Relaxed crystal structures

TiV7 (R-3m), relaxed in PBEsol:
{"group": "R-3m", "cell": {"a": 8.447, "c": 10.362}, "sites": [["Ti", "6c", 0, 0, 0.1292], ["V", "6c", 0, 0, 0.3795], ["V", "18h", 0.164, 0.836, 0.457], ["V", "18h", 0.1637, 0.8363, 0.7073]]}

ZrV6P4 (P-6m2), relaxed in r2SCAN:
{"group": "P-6m2", "cell": {"a": 7.257, "c": 3.286}, "sites": [["Zr", "1a", 0, 0, 0], ["V", "3j", 0.5323, 0.4677, 0], ["V", "3k", 0.2019, 0.7981, 0.5], ["P", "1c", "1/3", "2/3", 0], ["P", "3k", 0.819, 0.181, 0.5]]}

V3Zn (Cmmm), relaxed in PBEsol:
{"group": "Cmmm", "cell": {"a": 3.061, "b": 3.993, "c": 8.536}, "sites": [["V", "2a", 0, 0, 0], ["V", "4l", 0, 0.5, 0.2448], ["Zn", "2d", 0, 0, 0.5]]}

V3Mo2Ru (Cmmm), relaxed in r2SCAN:
{"group": "Cmmm", "cell": {"a": 4.288, "b": 12.878, "c": 6.068}, "sites": [["V", "4k", 0, 0, 0.2515], ["V", "8n", 0, 0.3327, 0.2505], ["Mo", "2b", 0.5, 0, 0], ["Mo", "2c", 0.5, 0, 0.5], ["Mo", "4i", 0, 0.1673, 0], ["Ru", "4j", 0, 0.1677, 0.5]]}
